Relaxed crystal structures

Sr3TaO6 (P21/c), relaxed in r2SCAN:
{"group": "P2_1/c", "cell": {"a": 5.89, "b": 6.157, "c": 10.216, "beta": 124.61}, "sites": [["Sr", "2a", 0, 0, 0], ["Sr", "4e", 0.2226, 0.0535, 0.7415], ["Ta", "2d", 0.5, 0, 0.5], ["O", "4e", 0.1799, 0.1772, 0.4523], ["O", "4e", 0.2586, 0.7359, 0.4293], ["O", "4e", 0.392, 0.0537, 0.2793]]}

SbB3O6 (R3), relaxed in r2SCAN:
{"group": "R3", "cell": {"a": 7.107, "c": 8.284}, "sites": [["Sb", "3a", 0, 0, 0.454], ["B", "9b", 0.1576, 0.9389, -0.0247], ["O", "9b", 0.3152, 0.886, -0.0162], ["O", "9b", 0.2167, 0.1565, -0.0308]]}

SbB3O6 (P213), relaxed in r2SCAN:
{"group": "P2_13", "cell": {"a": 11.689}, "sites": [["Sb", "4a", 0.3966, 0.3966, 0.3966], ["B", "12b", 0.3338, 0.5427, 0.203], ["O", "12b", 0.2689, 0.5718, 0.1087], ["O", "12b", 0.451, 0.2665, 0.3049]]}

SbB3O6 (Pa-3), relaxed in r2SCAN:
{"group": "Pa-3", "cell": {"a": 11.304}, "sites": [["Sb", "8c", 0.6765, 0.6765, 0.6765], ["B", "24d", 0.0006, 0.1725, 0.063], ["O", "24d", 0.9292, 0.2668, 0.0507], ["O", "24d", 0.1548, 0.9845, 0.0926]]}

B3AsO6 (Pa-3), relaxed in r2SCAN:
{"group": "Pa-3", "cell": {"a": 11.033}, "sites": [["As", "8c", 0.6616, 0.6616, 0.6616], ["B", "24d", 0.0061, 0.1801, 0.0635], ["O", "24d", 0.9372, 0.2799, 0.0471], ["O", "24d", 0.1581, 0.9848, 0.1007]]}

GeB3O6 (Pa-3), relaxed in r2SCAN:
{"group": "Pa-3", "cell": {"a": 10.239}, "sites": [["Ge", "8c", 0.5695, 0.5695, 0.5695], ["B", "24d", 0.1085, 0.2978, 0.2181], ["O", "24d", -0.0006, 0.3725, 0.2168], ["O", "24d", 0.3108, 0.1213, 0.2014]]}

SiB3O6 (Pa-3), relaxed in r2SCAN:
{"group": "Pa-3", "cell": {"a": 10.653}, "sites": [["Si", "8c", 0.5638, 0.5638, 0.5638], ["B", "24d", 0.1072, 0.2896, 0.1915], ["O", "24d", 0.0114, 0.3721, 0.1808], ["O", "24d", 0.2875, 0.105, 0.2031]]}

SnB3O6 (Pa-3), relaxed in r2SCAN:
{"group": "Pa-3", "cell": {"a": 10.519}, "sites": [["Sn", "8c", 0.5761, 0.5761, 0.5761], ["B", "24d", 0.1009, 0.2836, 0.2251], ["O", "24d", 0.9924, 0.351, 0.2345], ["O", "24d", 0.3069, 0.1251, 0.184]]}

SnB3O6 (Pa-3), relaxed in PBEsol:
{"group": "Pa-3", "cell": {"a": 10.644}, "sites": [["Sn", "8c", 0.5757, 0.5757, 0.5757], ["B", "24d", 0.0987, 0.2797, 0.2201], ["O", "24d", 0.9923, 0.3483, 0.2307], ["O", "24d", 0.3019, 0.1211, 0.1811]]}

SnB3O6 (P21/c), relaxed in r2SCAN:
{"group": "P2_1/c", "cell": {"a": 7.23, "b": 5.718, "c": 14.431, "beta": 116.11}, "sites": [["Sn", "4e", 0.0061, 0.2205, -0.0444], ["B", "4e", 0.315, 0.3039, 0.3687], ["B", "4e", 0.5687, 0.3258, 0.3041], ["B", "4e", 0.2125, 0.3709, 0.1896], ["O", "4e", 0.2696, 0.2622, 0.4477], ["O", "4e", 0.7648, 0.328, 0.3169], ["O", "4e", 1.0627, 0.4179, 0.0899], ["O", "4e", 0.5189, 0.3061, 0.3855], ["O", "4e", 0.4123, 0.3461, 0.2045], ["O", "4e", 0.1617, 0.3467, 0.2694]]}

GeB3O6 (P21/c), relaxed in r2SCAN:
{"group": "P2_1/c", "cell": {"a": 6.96, "b": 6.474, "c": 13.95, "beta": 120.61}, "sites": [["Ge", "4e", 0.0277, 0.3161, 0.015], ["B", "4e", 0.3226, 0.2585, 0.4383], ["B", "4e", 0.5889, 0.3112, 0.3814], ["B", "4e", 0.2043, 0.2684, 0.2457], ["O", "4e", 0.2781, 0.2597, 0.5225], ["O", "4e", 0.804, 0.3187, 0.4051], ["O", "4e", 1.038, 0.2446, 0.1388], ["O", "4e", 0.541, 0.2807, 0.465], ["O", "4e", 0.4173, 0.3249, 0.2725], ["O", "4e", 0.1571, 0.2334, 0.329]]}

SnB3O6 (R3), relaxed in r2SCAN:
{"group": "R3", "cell": {"a": 7.131, "c": 16.333}, "sites": [["Sn", "3a", 0, 0, 0], ["Sn", "3a", 0, 0, 0.1943], ["B", "9b", 0.8316, 0.2813, 0.9355], ["B", "9b", 0.1844, 0.7382, 0.09], ["O", "9b", 0.9949, 0.2402, 0.939], ["O", "9b", 0.8799, 0.4958, 0.9323], ["O", "9b", 0.0377, 0.8077, 0.091], ["O", "9b", 0.1154, 0.5196, 0.0909]]}

SnB3O6 (P2), relaxed in r2SCAN:
{"group": "P2", "cell": {"a": 6.384, "b": 5.92, "c": 6.511, "beta": 100.93}, "sites": [["Sn", "1a", 0, 0.02, 0], ["Sn", "1c", 0.5, 0.5098, 0], ["B", "1b", 0, 0.8463, 0.5], ["B", "1d", 0.5, 0.3573, 0.5], ["B", "2e", 0.2719, 0.6619, 0.2787], ["B", "2e", 0.7567, 0.1684, 0.3149], ["O", "2e", 0.1074, 0.9854, 0.6758], ["O", "2e", 0.5576, 0.5082, 0.6856], ["O", "2e", 0.1551, 0.7041, 0.4219], ["O", "2e", 0.6807, 0.2223, 0.4868], ["O", "2e", 0.2606, 0.7406, 0.0748], ["O", "2e", 0.7152, 0.2767, 0.124]]}
